Relaxed structures: Pmn21 Cu2MgSiSe4(010) on Pm-3m BaSnO3(100)

2 cells of Cu2MgSiSe4(010) on 6 of BaSnO3(100), with [100] along [010]; the film is strained by +4.2% and −4.8% in the plane and −0.1% along its normal. The learned potential PET-MAD placed the film on the substrate, for up to three pairs of terminations. DFT then relaxed up to 6 Å on each side of the interface, with the rest of the substrate held and the rest of the film rigid, and the same atoms of each slab alone.

The interface (30 Ba, 32 Cu, 16 Mg, 90 O, 64 Se, 16 Si and 30 Sn atoms), relaxed in r2SCAN+rVV10:
278
Lattice="8.2465 0 0 0 12.3698 0 0 0 60.48" pbc="T T F"
O 2.059 2.06 7.274
O 6.182 2.06 7.274
O 2.059 6.183 7.274
O 6.182 6.183 7.274
O 2.059 10.307 7.274
O 6.182 10.307 7.274
Ba 0.001 -0.001 7.398
Ba 4.125 -0.001 7.398
Ba 0.001 4.122 7.398
Ba 4.125 4.122 7.398
Ba 0.001 8.245 7.398
Ba 4.125 8.245 7.398
O 0 2.06 9.334
Sn 2.061 2.059 9.313
O 4.123 2.06 9.334
Sn 6.184 2.059 9.313
O 2.062 4.122 9.334
O 6.185 4.122 9.334
O 0 6.183 9.334
Sn 2.061 6.183 9.313
O 4.123 6.183 9.334
Sn 6.184 6.183 9.313
O 2.062 8.245 9.334
O 6.185 8.245 9.334
O 0 10.306 9.334
Sn 2.061 10.306 9.313
O 4.123 10.306 9.334
Sn 6.184 10.306 9.313
O 2.062 12.368 9.334
O 6.185 12.368 9.334
O 2.061 2.062 11.384
O 6.184 2.062 11.384
Ba 4.121 4.12 11.412
Ba 8.244 4.12 11.412
O 2.061 6.185 11.384
O 6.184 6.185 11.384
Ba 4.121 8.244 11.412
Ba 8.244 8.244 11.412
O 2.061 10.309 11.384
O 6.184 10.309 11.384
Ba 4.121 12.367 11.412
Ba 8.244 12.367 11.412
O 2.062 0 13.447
O 6.185 0 13.447
O 0 2.062 13.447
Sn 2.062 2.062 13.447
O 4.123 2.062 13.447
Sn 6.185 2.062 13.447
O 2.062 4.123 13.447
O 6.185 4.123 13.447
O 0 6.185 13.447
Sn 2.062 6.185 13.447
O 4.123 6.185 13.447
Sn 6.185 6.185 13.447
O 2.062 8.246 13.447
O 6.185 8.246 13.447
O 0 10.308 13.447
Sn 2.062 10.308 13.447
O 4.123 10.308 13.447
Sn 6.185 10.308 13.447
Ba 0 0 15.508
Ba 4.123 0 15.508
O 2.062 2.062 15.508
O 6.185 2.062 15.508
Ba 0 4.123 15.508
Ba 4.123 4.123 15.508
O 2.062 6.185 15.508
O 6.185 6.185 15.508
Ba 0 8.246 15.508
Ba 4.123 8.246 15.508
O 2.062 10.308 15.508
O 6.185 10.308 15.508
O 2.062 0 17.57
O 6.185 0 17.57
O 0 2.062 17.57
Sn 2.062 2.062 17.57
O 4.123 2.062 17.57
Sn 6.185 2.062 17.57
O 2.062 4.123 17.57
O 6.185 4.123 17.57
O 0 6.185 17.57
Sn 2.062 6.185 17.57
O 4.123 6.185 17.57
Sn 6.185 6.185 17.57
O 2.062 8.246 17.57
O 6.185 8.246 17.57
O 0 10.308 17.57
Sn 2.062 10.308 17.57
O 4.123 10.308 17.57
Sn 6.185 10.308 17.57
Ba 0 0 19.632
Ba 4.123 0 19.632
O 2.062 2.062 19.632
O 6.185 2.062 19.632
Ba 0 4.123 19.632
Ba 4.123 4.123 19.632
O 2.062 6.185 19.632
O 6.185 6.185 19.632
Ba 0 8.246 19.632
Ba 4.123 8.246 19.632
O 2.062 10.308 19.632
O 6.185 10.308 19.632
O 4.131 6.181 21.628
Sn 2.055 2.04 21.695
Sn 6.178 2.041 21.695
O 4.115 2.067 21.689
O 8.24 2.059 21.709
O 2.055 4.112 21.697
O 6.196 4.111 21.697
O 0.011 6.188 21.718
Sn 2.078 6.188 21.676
Sn 6.186 6.189 21.669
O 2.059 8.259 21.691
O 6.19 8.264 21.687
Sn 2.054 10.321 21.696
O 4.115 10.3 21.701
Sn 6.178 10.324 21.695
O 8.239 10.302 21.723
O 2.053 12.364 21.671
O 6.181 12.365 21.658
Ba 0.015 4.091 23.717
Ba 4.129 4.06 23.689
O 2.201 6.23 23.722
O 6.115 6.244 23.699
Ba 0.011 8.269 23.749
Ba 4.129 8.315 23.727
Ba 8.222 0 23.836
O 2.062 1.937 23.775
O 6.122 1.922 23.769
O 2.063 10.38 23.78
O 6.12 10.408 23.778
Ba 4.095 12.366 23.871
O 6.172 4.167 25.42
O 2.128 4.163 25.474
O 6.203 8.192 25.619
O 8.207 2.105 25.697
Sn 2.174 6.171 25.733
Sn 6.207 6.181 25.695
O 2.084 8.172 25.663
O 8.209 10.294 25.65
Sn 2.02 2.122 25.825
Sn 6.151 2.134 25.816
Sn 2.015 10.235 25.827
Sn 6.159 10.246 25.82
O 4.073 10.275 25.801
O 4.077 2.112 25.854
O 0.038 6.084 25.855
O 1.984 0.014 26.118
O 6.079 0.033 26.12
O 4.191 6.137 26.294
Cu 0.433 5.399 27.631
Cu 5.742 0.072 28.105
Cu 5.138 5.886 28.091
Cu 1.734 12.353 28.1
Se 6.038 3.493 28.345
Se 1.51 3.481 28.37
Se 1.557 9.86 28.533
Se 5.972 9.983 28.498
Se 7.314 6.696 29.125
Se 7.896 0.51 29.202
Si 7.833 8.933 29.302
Se 3.742 0.382 29.387
Mg 3.789 8.852 29.395
Si 7.894 2.737 29.486
Mg 3.795 2.941 29.533
Se 3.318 6.359 29.576
Se 7.875 3.448 31.643
Mg 7.779 6.032 31.585
Se 7.891 9.439 31.553
Si 3.753 12.035 31.6
Mg 7.875 12.027 31.603
Si 3.65 5.819 31.762
Se 3.768 9.754 31.801
Se 3.734 3.555 31.987
Cu 1.623 2.679 32.7
Cu 5.86 2.704 32.688
Cu 1.716 8.93 32.684
Cu 5.834 8.933 32.675
Se 1.875 0.33 32.774
Se 5.626 0.349 32.771
Se 5.536 6.58 32.825
Se 1.784 6.562 32.857
Se 1.489 3.462 34.987
Se 5.982 3.474 34.98
Se 1.489 9.647 34.987
Se 5.982 9.659 34.98
Cu 1.699 5.819 35.131
Cu 5.727 5.839 35.126
Cu 1.699 12.004 35.131
Cu 5.727 12.024 35.126
Se 7.839 0.473 35.936
Se 7.839 6.658 35.936
Si 7.855 2.74 36.086
Si 7.855 8.925 36.086
Mg 3.743 2.842 36.189
Mg 3.743 9.027 36.189
Se 3.714 0.287 36.267
Se 3.714 6.472 36.267
Se 7.839 3.381 38.288
Se 7.839 9.566 38.288
Mg 7.866 5.937 38.373
Mg 7.866 12.122 38.373
Si 3.732 5.834 38.47
Si 3.732 12.019 38.47
Se 3.716 3.567 38.624
Se 3.716 9.752 38.624
Cu 1.604 2.741 39.428
Cu 5.826 2.733 39.427
Cu 1.604 8.926 39.428
Cu 5.826 8.918 39.427
Se 1.861 0.378 39.58
Se 5.611 0.376 39.569
Se 1.861 6.563 39.58
Se 5.611 6.561 39.569
Se 1.489 3.462 41.746
Se 5.982 3.474 41.74
Se 1.489 9.647 41.746
Se 5.982 9.659 41.74
Cu 1.699 5.819 41.891
Cu 5.727 5.839 41.885
Cu 1.699 12.004 41.891
Cu 5.727 12.024 41.885
Se 7.839 0.473 42.696
Se 7.839 6.658 42.696
Si 7.855 2.74 42.846
Si 7.855 8.925 42.846
Mg 3.743 2.842 42.948
Mg 3.743 9.027 42.948
Se 3.714 0.287 43.027
Se 3.714 6.472 43.027
Se 7.839 3.381 45.048
Se 7.839 9.566 45.048
Mg 7.866 5.937 45.132
Mg 7.866 12.122 45.132
Si 3.732 5.834 45.229
Si 3.732 12.019 45.229
Se 3.716 3.567 45.383
Se 3.716 9.752 45.383
Cu 1.604 2.741 46.187
Cu 5.826 2.733 46.186
Cu 1.604 8.926 46.187
Cu 5.826 8.918 46.186
Se 1.861 0.378 46.339
Se 5.611 0.376 46.328
Se 1.861 6.563 46.339
Se 5.611 6.561 46.328
Se 1.489 3.462 48.506
Se 5.982 3.474 48.499
Se 1.489 9.647 48.506
Se 5.982 9.659 48.499
Cu 1.699 5.819 48.65
Cu 5.727 5.839 48.644
Cu 1.699 12.004 48.65
Cu 5.727 12.024 48.644
Se 7.841 0.46 49.433
Se 7.841 6.644 49.433
Si 7.855 2.724 49.571
Si 7.855 8.909 49.571
Mg 3.742 2.821 49.717
Mg 3.742 9.006 49.717
Se 3.716 0.255 49.8
Se 3.716 6.44 49.8
Se 7.845 3.409 51.76
Se 7.845 9.594 51.76
Mg 7.854 6.032 51.921
Mg 7.854 12.217 51.921
Si 3.727 5.796 52.028
Si 3.727 11.981 52.028
Se 3.72 3.507 52.183
Se 3.72 9.692 52.183
Cu 1.627 2.39 52.341
Cu 5.812 2.394 52.338
Cu 1.627 8.575 52.341
Cu 5.812 8.579 52.338
Se 1.866 0.253 53.202
Se 5.59 0.253 53.195
Se 1.866 6.438 53.202
Se 5.59 6.438 53.195

The strained slab of Pmn21 Cu2MgSiSe4(010) alone (32 Cu, 16 Mg, 64 Se and 16 Si atoms), relaxed in r2SCAN+rVV10:
128
Lattice="8.2465 0 0 0 12.3698 0 0 0 38.4" pbc="T T F"
Se 1.446 3.366 6.656
Se 5.947 3.368 6.657
Se 1.445 9.551 6.656
Se 5.947 9.553 6.657
Cu 1.641 5.518 7.511
Cu 5.734 5.517 7.511
Cu 1.642 11.702 7.511
Cu 5.734 11.703 7.511
Se 7.813 0.434 7.671
Se 7.812 6.619 7.671
Si 7.82 2.735 7.814
Si 7.819 8.92 7.815
Mg 3.697 2.955 7.939
Mg 3.696 9.14 7.939
Se 3.689 0.324 8.104
Se 3.689 6.509 8.104
Se 7.822 3.36 10.043
Se 7.821 9.545 10.043
Mg 7.819 5.938 10.145
Mg 7.819 12.123 10.145
Si 3.692 5.829 10.307
Si 3.692 12.014 10.307
Se 3.696 3.558 10.429
Se 3.696 9.743 10.429
Cu 1.577 2.741 11.202
Cu 5.818 2.744 11.2
Cu 1.577 8.927 11.202
Cu 5.818 8.929 11.2
Se 1.807 0.379 11.379
Se 5.58 0.383 11.373
Se 1.807 6.564 11.379
Se 5.58 6.568 11.373
Se 1.461 3.452 13.529
Se 5.954 3.464 13.523
Se 1.461 9.637 13.529
Se 5.954 9.649 13.523
Cu 1.671 5.809 13.673
Cu 5.699 5.829 13.668
Cu 1.671 11.994 13.673
Cu 5.699 12.014 13.668
Se 7.811 0.464 14.478
Se 7.811 6.649 14.478
Si 7.827 2.73 14.628
Si 7.827 8.915 14.628
Mg 3.715 2.832 14.731
Mg 3.715 9.017 14.731
Se 3.686 0.277 14.809
Se 3.686 6.462 14.809
Se 7.811 3.371 16.831
Se 7.811 9.556 16.831
Mg 7.838 5.927 16.915
Mg 7.838 12.112 16.915
Si 3.704 5.824 17.012
Si 3.704 12.009 17.012
Se 3.688 3.557 17.166
Se 3.688 9.742 17.166
Cu 1.575 2.731 17.97
Cu 5.798 2.723 17.969
Cu 1.575 8.916 17.97
Cu 5.798 8.908 17.969
Se 1.833 0.368 18.122
Se 5.583 0.366 18.11
Se 1.833 6.553 18.122
Se 5.583 6.551 18.11
Se 1.461 3.452 20.288
Se 5.954 3.464 20.282
Se 1.461 9.637 20.288
Se 5.954 9.649 20.282
Cu 1.671 5.809 20.432
Cu 5.699 5.829 20.427
Cu 1.671 11.994 20.432
Cu 5.699 12.014 20.427
Se 7.811 0.464 21.237
Se 7.811 6.649 21.237
Si 7.827 2.73 21.388
Si 7.827 8.915 21.388
Mg 3.715 2.832 21.49
Mg 3.715 9.017 21.49
Se 3.686 0.277 21.569
Se 3.686 6.462 21.569
Se 7.811 3.371 23.59
Se 7.811 9.556 23.59
Mg 7.838 5.927 23.674
Mg 7.838 12.112 23.674
Si 3.704 5.824 23.771
Si 3.704 12.009 23.771
Se 3.688 3.557 23.925
Se 3.688 9.742 23.925
Cu 1.575 2.731 24.729
Cu 5.798 2.723 24.728
Cu 1.575 8.916 24.729
Cu 5.798 8.908 24.728
Se 1.833 0.368 24.881
Se 5.583 0.366 24.87
Se 1.833 6.553 24.881
Se 5.583 6.551 24.87
Se 1.461 3.452 27.048
Se 5.954 3.464 27.041
Se 1.461 9.637 27.048
Se 5.954 9.649 27.041
Cu 1.671 5.809 27.192
Cu 5.699 5.829 27.186
Cu 1.671 11.994 27.192
Cu 5.699 12.014 27.186
Se 7.814 0.45 27.975
Se 7.814 6.635 27.975
Si 7.827 2.714 28.113
Si 7.827 8.899 28.113
Se 3.688 0.245 28.342
Mg 3.714 2.812 28.259
Se 3.688 6.43 28.342
Mg 3.714 8.996 28.259
Se 7.817 3.4 30.302
Se 7.817 9.585 30.302
Mg 7.826 6.022 30.463
Mg 7.826 12.207 30.463
Si 3.699 5.786 30.57
Si 3.699 11.971 30.57
Se 3.692 3.497 30.725
Se 3.692 9.682 30.725
Cu 1.599 2.38 30.883
Cu 5.784 2.384 30.88
Cu 1.599 8.565 30.883
Cu 5.784 8.569 30.88
Se 1.838 0.243 31.744
Se 5.562 0.243 31.737
Se 1.838 6.428 31.744
Se 5.562 6.428 31.737

The interface (30 Ba, 32 Cu, 16 Mg, 90 O, 64 Se, 16 Si and 30 Sn atoms), relaxed in r2SCAN+rVV10:
278
Lattice="8.2465 0 0 0 12.3698 0 0 0 60.48" pbc="T T F"
Sn 2.06 2.06 7.143
O 4.122 2.059 7.124
Sn 6.183 2.06 7.143
O 8.245 2.059 7.124
O 2.064 4.122 7.124
O 6.187 4.122 7.124
Sn 2.06 6.184 7.143
O 4.122 6.182 7.124
Sn 6.183 6.184 7.143
O 8.245 6.182 7.124
O 2.064 8.245 7.124
O 6.187 8.245 7.124
Sn 2.06 10.307 7.143
O 4.122 10.306 7.124
Sn 6.183 10.307 7.143
O 8.245 10.306 7.124
O 2.064 12.368 7.124
O 6.187 12.368 7.124
Ba 4.122 4.12 9.115
Ba 8.245 4.12 9.115
Ba 4.122 8.243 9.115
Ba 8.245 8.243 9.115
Ba 4.122 12.366 9.115
Ba 8.245 12.366 9.115
O 2.062 2.061 9.169
O 6.185 2.061 9.169
O 2.062 6.184 9.169
O 6.185 6.184 9.169
O 2.062 10.307 9.169
O 6.185 10.307 9.169
O 0.001 2.061 11.225
Sn 2.062 2.06 11.231
O 4.124 2.061 11.225
Sn 6.186 2.06 11.231
O 2.064 4.122 11.226
O 6.187 4.122 11.226
O 0.001 6.185 11.225
Sn 2.062 6.183 11.231
O 4.124 6.185 11.225
Sn 6.186 6.183 11.231
O 2.064 8.245 11.226
O 6.187 8.245 11.226
O 0.001 10.308 11.225
Sn 2.062 10.306 11.231
O 4.124 10.308 11.225
Sn 6.186 10.306 11.231
O 2.064 12.368 11.226
O 6.187 12.368 11.226
Ba 0 0 13.285
Ba 4.123 0 13.285
O 2.062 2.062 13.285
O 6.185 2.062 13.285
Ba 0 4.123 13.285
Ba 4.123 4.123 13.285
O 2.062 6.185 13.285
O 6.185 6.185 13.285
Ba 0 8.246 13.285
Ba 4.123 8.246 13.285
O 2.062 10.308 13.285
O 6.185 10.308 13.285
O 2.062 0 15.347
O 6.185 0 15.347
O 0 2.062 15.347
Sn 2.062 2.062 15.347
O 4.123 2.062 15.347
Sn 6.185 2.062 15.347
O 2.062 4.123 15.347
O 6.185 4.123 15.347
O 0 6.185 15.347
Sn 2.062 6.185 15.347
O 4.123 6.185 15.347
Sn 6.185 6.185 15.347
O 2.062 8.246 15.347
O 6.185 8.246 15.347
O 0 10.308 15.347
Sn 2.062 10.308 15.347
O 4.123 10.308 15.347
Sn 6.185 10.308 15.347
Ba 0 0 17.409
Ba 4.123 0 17.409
O 2.062 2.062 17.409
O 6.185 2.062 17.409
Ba 0 4.123 17.409
Ba 4.123 4.123 17.409
O 2.062 6.185 17.409
O 6.185 6.185 17.409
Ba 0 8.246 17.409
Ba 4.123 8.246 17.409
O 2.062 10.308 17.409
O 6.185 10.308 17.409
O 2.062 0 19.47
O 6.185 0 19.47
O 0 2.062 19.47
Sn 2.062 2.062 19.47
O 4.123 2.062 19.47
Sn 6.185 2.062 19.47
O 2.062 4.123 19.47
O 6.185 4.123 19.47
O 0 6.185 19.47
Sn 2.062 6.185 19.47
O 4.123 6.185 19.47
Sn 6.185 6.185 19.47
O 2.062 8.246 19.47
O 6.185 8.246 19.47
O 0 10.308 19.47
Sn 2.062 10.308 19.47
O 4.123 10.308 19.47
Sn 6.185 10.308 19.47
O 2.053 2.015 21.508
O 6.196 2.014 21.508
Ba 0 4.124 21.502
Ba 4.123 4.125 21.493
O 2.064 6.244 21.518
O 6.181 6.243 21.517
Ba 0 8.256 21.518
Ba 4.122 8.261 21.525
Ba 0 12.361 21.517
Ba 4.123 12.355 21.52
O 2.046 10.299 21.561
O 6.198 10.3 21.56
O 4.124 2.028 23.506
O 0.002 2.065 23.546
O 2.078 4.124 23.459
O 6.168 4.124 23.456
O -0.001 6.187 23.53
O 4.123 6.214 23.549
Sn 2.07 2.073 23.555
Sn 6.179 2.073 23.554
Sn 2.068 6.169 23.573
Sn 6.177 6.168 23.57
O 6.197 12.35 23.624
O 2.048 12.35 23.623
O 2.07 8.271 23.67
O 6.172 8.27 23.665
Sn 2.053 10.313 23.663
O 4.121 10.314 23.675
Sn 6.189 10.313 23.66
O 8.245 10.295 23.744
Ba 4.124 4.122 25.532
Ba 8.238 8.026 25.544
Ba 4.123 0.083 25.574
Ba 0.002 0.178 25.564
O 2.094 2.13 25.554
O 6.163 2.133 25.553
Ba 8.245 4.111 25.563
O 2.059 6.096 25.582
O 6.189 6.096 25.579
Ba 4.12 8.163 25.578
O 2.154 10.388 25.788
O 6.08 10.377 25.781
Cu 1.48 10.223 27.536
Cu 6.746 10.241 27.528
Se 1.84 1.627 28.472
Se 6.287 1.611 28.484
Se 1.805 7.917 28.467
Se 6.345 7.934 28.465
Cu 2.044 3.835 29.165
Cu 6.088 3.822 29.166
Se 8.221 11.007 29.219
Se 8.187 4.887 29.308
Si 8.193 7.198 29.542
Si 8.194 0.91 29.556
Mg 4.06 0.839 29.734
Se 4.068 4.883 29.722
Mg 4.077 7.613 29.735
Se 4.067 10.658 29.691
Mg 8.188 10.318 31.728
Se 8.193 1.499 31.775
Mg 8.191 4.083 31.777
Se 8.192 7.748 31.768
Si 4.066 4.059 31.899
Si 4.063 10.217 31.899
Se 4.067 1.784 32.089
Se 4.067 7.956 32.225
Cu 1.987 0.926 32.881
Cu 6.15 0.929 32.879
Cu 1.942 7.1 32.883
Cu 6.194 7.102 32.881
Se 2.175 4.745 33.006
Se 5.958 4.748 33.001
Se 2.173 10.939 33.006
Se 5.956 10.943 33.001
Se 1.832 1.668 35.185
Se 6.325 1.679 35.178
Se 1.832 7.853 35.185
Se 6.325 7.864 35.178
Cu 2.042 4.024 35.329
Cu 6.07 4.044 35.324
Cu 2.042 10.21 35.329
Cu 6.07 10.229 35.324
Se 8.182 4.864 36.134
Se 8.182 11.049 36.134
Si 8.198 0.946 36.284
Si 8.198 7.13 36.284
Mg 4.086 1.047 36.386
Mg 4.086 7.232 36.386
Se 4.057 4.677 36.465
Se 4.057 10.862 36.465
Se 8.182 1.587 38.486
Se 8.182 7.771 38.486
Mg 8.21 4.143 38.571
Mg 8.21 10.328 38.571
Si 4.075 4.039 38.668
Si 4.075 10.224 38.668
Se 4.059 1.772 38.822
Se 4.059 7.957 38.822
Cu 1.947 0.946 39.626
Cu 6.169 0.938 39.625
Cu 1.947 7.131 39.626
Cu 6.169 7.123 39.625
Se 2.204 4.768 39.778
Se 5.954 4.766 39.767
Se 2.204 10.953 39.778
Se 5.954 10.951 39.767
Se 1.832 1.668 41.944
Se 6.325 1.679 41.938
Se 1.832 7.853 41.944
Se 6.325 7.864 41.938
Cu 2.042 4.024 42.088
Cu 6.07 4.044 42.083
Cu 2.042 10.21 42.088
Cu 6.07 10.229 42.083
Se 8.182 4.864 42.893
Se 8.182 11.049 42.893
Si 8.198 0.946 43.044
Si 8.198 7.13 43.044
Mg 4.086 1.047 43.146
Mg 4.086 7.232 43.146
Se 4.057 4.677 43.225
Se 4.057 10.862 43.225
Se 8.182 1.587 45.246
Se 8.182 7.771 45.246
Mg 8.21 4.143 45.33
Mg 8.21 10.328 45.33
Si 4.075 4.039 45.427
Si 4.075 10.224 45.427
Se 4.059 1.772 45.581
Se 4.059 7.957 45.581
Cu 1.947 0.946 46.385
Cu 6.169 0.938 46.384
Cu 1.947 7.131 46.385
Cu 6.169 7.123 46.384
Se 2.204 4.768 46.537
Se 5.954 4.766 46.526
Se 2.204 10.953 46.537
Se 5.954 10.951 46.526
Se 1.832 1.668 48.704
Se 6.325 1.679 48.697
Se 1.832 7.853 48.704
Se 6.325 7.864 48.697
Cu 2.042 4.024 48.848
Cu 6.07 4.044 48.842
Cu 2.042 10.21 48.848
Cu 6.07 10.229 48.842
Se 8.185 4.85 49.631
Se 8.185 11.035 49.631
Si 8.198 0.929 49.769
Si 8.198 7.114 49.769
Mg 4.085 1.027 49.915
Mg 4.085 7.212 49.915
Se 4.059 4.645 49.998
Se 4.059 10.83 49.998
Se 8.188 1.615 51.957
Se 8.188 7.8 51.957
Mg 8.197 4.237 52.119
Mg 8.197 10.422 52.119
Si 4.07 4.001 52.226
Si 4.07 10.186 52.226
Se 4.063 1.712 52.381
Se 4.063 7.897 52.381
Cu 1.97 0.595 52.539
Cu 6.155 0.6 52.536
Cu 1.97 6.78 52.539
Cu 6.155 6.785 52.536
Se 2.209 4.643 53.4
Se 5.933 4.643 53.393
Se 2.209 10.828 53.4
Se 5.933 10.828 53.393
